Relaxed structures from a DFT study of Ti(CH3CH(CH3)O)(CH3C(CH3)O) adsorbed on Si/Ti-terminated Ti5Si3(0001)

They can include metastable forms and reference structures, such as a clean host or a free molecule. Learned potentials proposed many of the starting structures, and made any amorphous part.

A slab (C6H13O2Si36Ti55, net moment 1.4 μB), relaxed in rev-vdW-DF2 with the first 48 atoms held:
112
Lattice="12.894 0 0 -6.447 11.1665 0 0 0 25" pbc="T T F"
Si 6.447 0.807 6
Si 2.525 1.458 6
Si 10.369 1.458 6
Ti 0 1.858 6
Ti 4.838 2.793 6
Ti 8.056 2.793 6
Si 0 4.529 6
Si 3.922 5.18 6
Si 8.972 5.18 6
Ti 6.447 5.58 6
Ti -1.609 6.515 6
Ti 1.609 6.515 6
Si 6.447 8.251 6
Si -2.525 8.902 6
Si 2.525 8.902 6
Ti 0 9.303 6
Ti -4.838 10.237 6
Ti 4.838 10.237 6
Ti 4.298 0 7.276
Ti 8.596 0 7.276
Ti -2.149 3.722 7.276
Ti 2.149 3.722 7.276
Ti -4.298 7.444 7.276
Ti 4.298 7.444 7.276
Ti 1.609 0.929 8.552
Ti 11.285 0.929 8.552
Ti 6.447 1.864 8.552
Si 3.922 2.264 8.552
Si 8.972 2.264 8.552
Si 0 2.915 8.552
Ti 4.838 4.651 8.552
Ti 8.056 4.651 8.552
Ti 0 5.586 8.552
Si -2.525 5.987 8.552
Si 2.525 5.987 8.552
Si 6.447 6.637 8.552
Ti -1.609 8.373 8.552
Ti 1.609 8.373 8.552
Ti 6.447 9.308 8.552
Si -3.922 9.709 8.552
Si 3.922 9.709 8.552
Si 0 10.36 8.552
Ti 4.298 0 9.829
Ti 8.596 0 9.829
Ti -2.149 3.722 9.829
Ti 2.149 3.722 9.829
Ti -4.298 7.444 9.829
Ti 4.298 7.444 9.829
Ti 8.018 2.781 11.024
Ti 6.43 5.508 10.961
Si 6.446 0.76 11.143
Si 2.555 1.473 11.099
Si 10.325 1.483 11.127
Ti -0.006 1.836 11.067
Ti 4.87 2.803 11.076
Si -0.002 4.5 11.093
Si 3.88 5.189 11.136
Si 8.983 5.162 11.084
Ti -1.598 6.528 11.133
Ti 1.572 6.528 11.072
Si -2.559 8.93 11.096
Si 2.525 8.916 11.056
Ti -0.017 9.265 11.079
Ti -4.878 10.248 11.083
Ti 4.856 10.257 11.099
Si 6.435 8.198 11.197
Ti -4.241 7.382 12.436
Ti 2.137 3.716 12.543
Ti -2.134 3.777 12.536
Ti 4.179 7.496 12.502
Ti 2.164 11.093 12.545
Ti -2.143 11.163 12.546
Si 6.388 6.635 13.264
Ti 1.54 0.878 13.439
Ti 1.575 8.344 13.45
Ti 11.338 0.888 13.46
Si 9.012 2.235 13.509
Ti 4.891 4.607 13.547
Ti 7.926 4.593 13.523
Ti 0.001 5.572 13.479
Ti -1.638 8.377 13.503
Ti 6.458 1.916 13.553
Si 3.917 2.254 13.635
Si -3.929 9.693 13.613
Si -0.006 2.877 13.68
Si 2.496 5.977 13.664
Si -0.003 10.339 13.68
Si -2.497 5.998 13.783
Ti 6.461 9.165 13.795
Si 3.968 9.72 13.759
Ti 8.145 6.997 15.022
C 6.604 4.168 15.387
H 4.975 5.723 15.364
O 7.74 5.054 15.487
O 6.917 8.443 15.646
H 6.254 2.026 15.841
C 5.35 4.838 15.947
H 7.941 2.612 16.13
H 4.533 4.111 16.088
C 6.882 2.889 16.18
H -5.275 10.168 16.545
H 5.574 5.281 16.934
H -3.595 8.363 16.859
C 7.266 9.164 16.851
H 6.601 3.002 17.244
H 5.228 9.796 17.163
C -4.484 8.411 17.522
C 6.029 9.29 17.721
H 8.094 7.388 17.798
H 5.668 8.295 18.024
H -4.152 8.913 18.443
H 6.252 9.876 18.625

A slab (C6H13O2Si36Ti55, net moment 3.4 μB), relaxed in rev-vdW-DF2 with the first 48 atoms held:
112
Lattice="12.894 0 0 -6.447 11.1665 0 0 0 25" pbc="T T F"
Si 6.447 0.807 6
Si 2.525 1.458 6
Si 10.369 1.458 6
Ti 0 1.858 6
Ti 4.838 2.793 6
Ti 8.056 2.793 6
Si 0 4.529 6
Si 3.922 5.18 6
Si 8.972 5.18 6
Ti 6.447 5.58 6
Ti -1.609 6.515 6
Ti 1.609 6.515 6
Si 6.447 8.251 6
Si -2.525 8.902 6
Si 2.525 8.902 6
Ti 0 9.303 6
Ti -4.838 10.237 6
Ti 4.838 10.237 6
Ti 4.298 0 7.276
Ti 8.596 0 7.276
Ti -2.149 3.722 7.276
Ti 2.149 3.722 7.276
Ti -4.298 7.444 7.276
Ti 4.298 7.444 7.276
Ti 1.609 0.929 8.552
Ti 11.285 0.929 8.552
Ti 6.447 1.864 8.552
Si 3.922 2.264 8.552
Si 8.972 2.264 8.552
Si 0 2.915 8.552
Ti 4.838 4.651 8.552
Ti 8.056 4.651 8.552
Ti 0 5.586 8.552
Si -2.525 5.987 8.552
Si 2.525 5.987 8.552
Si 6.447 6.637 8.552
Ti -1.609 8.373 8.552
Ti 1.609 8.373 8.552
Ti 6.447 9.308 8.552
Si -3.922 9.709 8.552
Si 3.922 9.709 8.552
Si 0 10.36 8.552
Ti 4.298 0 9.829
Ti 8.596 0 9.829
Ti -2.149 3.722 9.829
Ti 2.149 3.722 9.829
Ti -4.298 7.444 9.829
Ti 4.298 7.444 9.829
Ti 4.891 2.844 10.962
Ti 8.048 2.833 11.022
Si 6.468 0.807 11.08
Si 10.324 1.484 11.126
Ti -0.01 1.832 11.102
Si -0.011 4.524 11.055
Si 3.892 5.212 11.135
Si 9.012 5.203 11.143
Ti 6.454 5.548 11.078
Ti 1.58 6.543 11.072
Ti -1.586 6.551 11.081
Si 6.448 8.217 11.096
Si -2.571 8.922 11.105
Si 2.549 8.92 11.094
Ti -0.008 9.286 11.134
Ti -4.87 10.268 11.071
Ti 4.854 10.254 11.066
Si 2.564 1.494 11.201
Ti -2.061 11.154 12.438
Ti -2.074 3.746 12.546
Ti 2.042 3.799 12.505
Ti 8.598 7.434 12.545
Ti 4.299 7.458 12.543
Ti 2.104 11.129 12.536
Si 3.895 2.32 13.265
Ti 0.008 5.631 13.448
Ti 6.457 9.4 13.431
Ti 11.344 0.907 13.459
Ti 6.432 2.01 13.519
Si 9.017 2.247 13.507
Ti 4.903 4.631 13.541
Ti -1.63 8.399 13.512
Ti 1.621 8.381 13.479
Ti 8.013 4.617 13.555
Si 6.452 6.651 13.642
Si -3.904 9.72 13.578
Si -2.508 6 13.682
Si 2.518 6.018 13.664
Si 3.95 9.735 13.674
Ti 1.741 0.984 13.813
Si 0.016 2.868 13.771
Si 0.005 10.332 13.791
Ti 4.463 0.633 15.025
C 6.149 3.376 15.383
H 3.987 4.015 15.363
O 5.949 1.948 15.488
O 2.591 0.916 15.661
H 7.832 4.748 15.835
C 4.944 4.127 15.946
H 8.165 2.994 16.125
H 5.166 5.197 16.092
C 7.397 3.774 16.174
H -6.187 11.006 16.472
H -4.934 9.747 16.659
H 4.671 3.707 16.931
C 2.213 0.602 17.019
C -5.312 10.699 17.066
H 7.159 3.963 17.239
H -2.545 10.431 17.319
H 1.818 1.541 17.452
C 3.479 0.186 17.765
H 4.239 0.986 17.75
H -5.637 10.537 18.105
H -3.18 11.125 18.82

A slab (C6H13O2Si36Ti55, net moment 3.4 μB), relaxed in rev-vdW-DF2 with the first 48 atoms held:
112
Lattice="12.894 0 0 -6.447 11.1665 0 0 0 25" pbc="T T F"
Si 6.447 0.807 6
Si 2.525 1.458 6
Si 10.369 1.458 6
Ti 0 1.858 6
Ti 4.838 2.793 6
Ti 8.056 2.793 6
Si 0 4.529 6
Si 3.922 5.18 6
Si 8.972 5.18 6
Ti 6.447 5.58 6
Ti -1.609 6.515 6
Ti 1.609 6.515 6
Si 6.447 8.251 6
Si -2.525 8.902 6
Si 2.525 8.902 6
Ti 0 9.303 6
Ti -4.838 10.237 6
Ti 4.838 10.237 6
Ti 4.298 0 7.276
Ti 8.596 0 7.276
Ti -2.149 3.722 7.276
Ti 2.149 3.722 7.276
Ti -4.298 7.444 7.276
Ti 4.298 7.444 7.276
Ti 1.609 0.929 8.552
Ti 11.285 0.929 8.552
Ti 6.447 1.864 8.552
Si 3.922 2.264 8.552
Si 8.972 2.264 8.552
Si 0 2.915 8.552
Ti 4.838 4.651 8.552
Ti 8.056 4.651 8.552
Ti 0 5.586 8.552
Si -2.525 5.987 8.552
Si 2.525 5.987 8.552
Si 6.447 6.637 8.552
Ti -1.609 8.373 8.552
Ti 1.609 8.373 8.552
Ti 6.447 9.308 8.552
Si -3.922 9.709 8.552
Si 3.922 9.709 8.552
Si 0 10.36 8.552
Ti 4.298 0 9.829
Ti 8.596 0 9.829
Ti -2.149 3.722 9.829
Ti 2.149 3.722 9.829
Ti -4.298 7.444 9.829
Ti 4.298 7.444 9.829
Ti 4.891 2.845 10.963
Ti 8.047 2.833 11.022
Si 6.468 0.807 11.08
Si 10.324 1.484 11.126
Ti -0.01 1.832 11.102
Si -0.012 4.524 11.055
Si 3.892 5.212 11.134
Si 9.012 5.203 11.143
Ti 6.454 5.548 11.078
Ti 1.58 6.543 11.072
Ti -1.587 6.551 11.081
Si 6.448 8.217 11.096
Si -2.571 8.922 11.105
Si 2.549 8.92 11.094
Ti -0.008 9.286 11.134
Ti -4.87 10.268 11.071
Ti 4.854 10.254 11.066
Si 2.564 1.494 11.201
Ti -2.061 11.155 12.438
Ti -2.074 3.745 12.546
Ti 2.042 3.8 12.505
Ti 8.598 7.433 12.545
Ti 4.299 7.458 12.542
Ti 2.104 11.129 12.536
Si 3.894 2.32 13.265
Ti 0.008 5.63 13.448
Ti 6.457 9.4 13.431
Ti 11.344 0.907 13.459
Ti 6.432 2.01 13.518
Si 9.017 2.247 13.507
Ti 4.902 4.631 13.541
Ti -1.629 8.398 13.512
Ti 1.621 8.381 13.479
Ti 8.013 4.617 13.555
Si 6.452 6.651 13.641
Si -3.904 9.719 13.576
Si -2.507 6 13.682
Si 2.518 6.018 13.664
Si 3.95 9.735 13.675
Ti 1.741 0.983 13.811
Si 0.016 2.868 13.771
Si 0.005 10.332 13.792
Ti 4.463 0.635 15.026
C 6.149 3.377 15.382
H 3.988 4.017 15.363
O 5.949 1.948 15.489
O 2.59 0.913 15.66
H 7.83 4.751 15.834
C 4.944 4.128 15.946
H 8.167 2.997 16.122
H 5.167 5.197 16.093
C 7.397 3.775 16.173
H -6.181 10.977 16.455
H -4.91 9.742 16.672
H 4.671 3.708 16.93
C 2.2 0.612 17.017
C -5.308 10.691 17.063
H 7.161 3.962 17.238
H 1.783 1.549 17.432
H -2.542 10.473 17.36
C 3.461 0.228 17.787
H 4.209 1.038 17.768
H -5.644 10.536 18.1
H 3.237 0.013 18.842

A slab (C6H13O2Si36Ti55, net moment 3.7 μB), relaxed in rev-vdW-DF2 with the first 48 atoms held:
112
Lattice="12.894 0 0 -6.447 11.1665 0 0 0 25" pbc="T T F"
Si 6.447 0.807 6
Si 2.525 1.458 6
Si 10.369 1.458 6
Ti 0 1.858 6
Ti 4.838 2.793 6
Ti 8.056 2.793 6
Si 0 4.529 6
Si 3.922 5.18 6
Si 8.972 5.18 6
Ti 6.447 5.58 6
Ti -1.609 6.515 6
Ti 1.609 6.515 6
Si 6.447 8.251 6
Si -2.525 8.902 6
Si 2.525 8.902 6
Ti 0 9.303 6
Ti -4.838 10.237 6
Ti 4.838 10.237 6
Ti 4.298 0 7.276
Ti 8.596 0 7.276
Ti -2.149 3.722 7.276
Ti 2.149 3.722 7.276
Ti -4.298 7.444 7.276
Ti 4.298 7.444 7.276
Ti 1.609 0.929 8.552
Ti 11.285 0.929 8.552
Ti 6.447 1.864 8.552
Si 3.922 2.264 8.552
Si 8.972 2.264 8.552
Si 0 2.915 8.552
Ti 4.838 4.651 8.552
Ti 8.056 4.651 8.552
Ti 0 5.586 8.552
Si -2.525 5.987 8.552
Si 2.525 5.987 8.552
Si 6.447 6.637 8.552
Ti -1.609 8.373 8.552
Ti 1.609 8.373 8.552
Ti 6.447 9.308 8.552
Si -3.922 9.709 8.552
Si 3.922 9.709 8.552
Si 0 10.36 8.552
Ti 4.298 0 9.829
Ti 8.596 0 9.829
Ti -2.149 3.722 9.829
Ti 2.149 3.722 9.829
Ti -4.298 7.444 9.829
Ti 4.298 7.444 9.829
Ti -4.856 10.278 11.009
Ti 4.859 10.265 11.025
Si 6.441 0.79 11.068
Si 2.555 1.487 11.145
Si 10.339 1.481 11.128
Ti 0.002 1.818 11.068
Ti 4.863 2.818 11.083
Ti 8.026 2.813 11.078
Si 0.001 4.49 11.107
Si 3.891 5.192 11.087
Si 8.996 5.193 11.091
Ti 6.442 5.567 11.134
Ti -1.589 6.535 11.079
Ti 1.584 6.538 11.088
Si 6.46 8.243 11.084
Si -2.569 8.933 11.123
Si 2.561 8.93 11.133
Ti -0.002 9.277 11.085
Ti 4.343 0.05 12.53
Ti 8.53 0.054 12.515
Ti 10.732 3.728 12.544
Ti 4.35 7.421 12.452
Ti 8.581 7.407 12.522
Ti 2.168 3.74 12.556
Ti 11.35 0.902 13.53
Ti 6.447 1.902 13.45
Ti 4.819 4.675 13.495
Ti 8.077 4.652 13.48
Ti 0.011 5.624 13.46
Ti -1.575 8.359 13.462
Ti 1.584 8.383 13.513
Ti 6.477 9.48 13.468
Si -3.862 9.693 13.489
Si 3.846 9.712 13.457
Ti 1.538 0.869 13.563
Si 0.007 2.923 13.619
Si 3.933 2.285 13.692
Si 8.959 2.284 13.677
Si -2.489 6.005 13.688
Si 2.514 6.027 13.676
Si 6.464 6.618 13.746
Si -0.011 10.341 13.703
Ti 4.732 8.039 15.186
C 6.28 10.895 15.336
H 10.555 0.433 15.386
O 6.125 9.457 15.439
H 1.581 1.084 15.726
C 11.522 0.437 15.966
H 1.021 7.906 16.013
C 1.095 0.143 16.104
H -4.612 10.502 16.112
H 11.77 1.469 16.248
O 3.664 7.792 16.61
H 1.997 5.68 16.734
H 1.624 9.435 16.748
H 4.776 11.052 16.875
C 1.369 8.385 16.952
H 0.859 0.414 17.149
C 2.57 7.623 17.497
C 2.289 6.138 17.692
H 0.521 8.358 17.653
H 3.185 5.621 18.065
H 1.473 5.994 18.415
H 2.874 8.068 18.465

A slab (C6H13O2Si36Ti55, net moment 3.2 μB), relaxed in rev-vdW-DF2 with the first 48 atoms held:
112
Lattice="12.894 0 0 -6.447 11.1665 0 0 0 25" pbc="T T F"
Si 6.447 0.807 6
Si 2.525 1.458 6
Si 10.369 1.458 6
Ti 0 1.858 6
Ti 4.838 2.793 6
Ti 8.056 2.793 6
Si 0 4.529 6
Si 3.922 5.18 6
Si 8.972 5.18 6
Ti 6.447 5.58 6
Ti -1.609 6.515 6
Ti 1.609 6.515 6
Si 6.447 8.251 6
Si -2.525 8.902 6
Si 2.525 8.902 6
Ti 0 9.303 6
Ti -4.838 10.237 6
Ti 4.838 10.237 6
Ti 4.298 0 7.276
Ti 8.596 0 7.276
Ti -2.149 3.722 7.276
Ti 2.149 3.722 7.276
Ti -4.298 7.444 7.276
Ti 4.298 7.444 7.276
Ti 1.609 0.929 8.552
Ti 11.285 0.929 8.552
Ti 6.447 1.864 8.552
Si 3.922 2.264 8.552
Si 8.972 2.264 8.552
Si 0 2.915 8.552
Ti 4.838 4.651 8.552
Ti 8.056 4.651 8.552
Ti 0 5.586 8.552
Si -2.525 5.987 8.552
Si 2.525 5.987 8.552
Si 6.447 6.637 8.552
Ti -1.609 8.373 8.552
Ti 1.609 8.373 8.552
Ti 6.447 9.308 8.552
Si -3.922 9.709 8.552
Si 3.922 9.709 8.552
Si 0 10.36 8.552
Ti 4.298 0 9.829
Ti 8.596 0 9.829
Ti -2.149 3.722 9.829
Ti 2.149 3.722 9.829
Ti -4.298 7.444 9.829
Ti 4.298 7.444 9.829
Ti -1.555 6.566 10.962
Ti 1.6 6.554 11.023
Si 6.448 0.772 11.097
Si 2.549 1.475 11.094
Si 10.324 1.477 11.105
Ti -0.007 1.841 11.133
Ti 4.854 2.81 11.066
Ti 8.024 2.823 11.073
Si 0.021 4.529 11.08
Si 3.877 5.206 11.126
Ti 6.437 5.553 11.098
Si 6.435 8.245 11.056
Si -2.553 8.934 11.132
Si 2.564 8.925 11.142
Ti 0.008 9.269 11.078
Ti -4.866 10.263 11.073
Ti 4.861 10.273 11.081
Si 9.011 5.216 11.201
Ti -2.061 3.71 12.443
Ti 4.298 0.012 12.543
Ti 2.105 3.685 12.536
Ti 4.369 7.47 12.545
Ti 8.493 7.526 12.502
Ti 2.152 11.156 12.545
Si -2.553 6.043 13.261
Ti 6.457 1.953 13.434
Ti 6.455 9.352 13.448
Ti 1.622 0.937 13.48
Ti 11.263 0.956 13.514
Ti 4.899 4.628 13.458
Ti -0.013 5.732 13.517
Si 2.571 5.969 13.508
Ti -1.544 8.353 13.542
Si 8.988 2.275 13.58
Ti 1.568 8.339 13.555
Si 0.005 10.372 13.64
Si 3.951 2.29 13.674
Si -3.93 9.742 13.669
Si 3.941 9.723 13.683
Si 0.007 2.887 13.79
Ti 8.188 4.707 13.813
Si 6.463 6.59 13.756
Ti -1.99 4.358 15.025
C -0.301 7.094 15.383
H -2.46 7.74 15.364
O -0.507 5.666 15.487
O 9.045 4.636 15.667
H 1.385 8.461 15.838
C -1.503 7.849 15.946
H 1.714 6.706 16.125
H -1.277 8.917 16.094
C 0.948 7.487 16.175
H 6.725 3.469 16.491
H 8.097 2.358 16.758
H 7.064 6.003 16.863
H -1.774 7.427 16.931
C 8.569 4.464 17.027
C 7.617 3.282 17.114
H 0.71 7.674 17.24
H 8.651 6.602 17.406
C 7.938 5.769 17.49
H 9.464 4.253 17.65
H 7.291 3.134 18.154
H 7.614 5.686 18.538
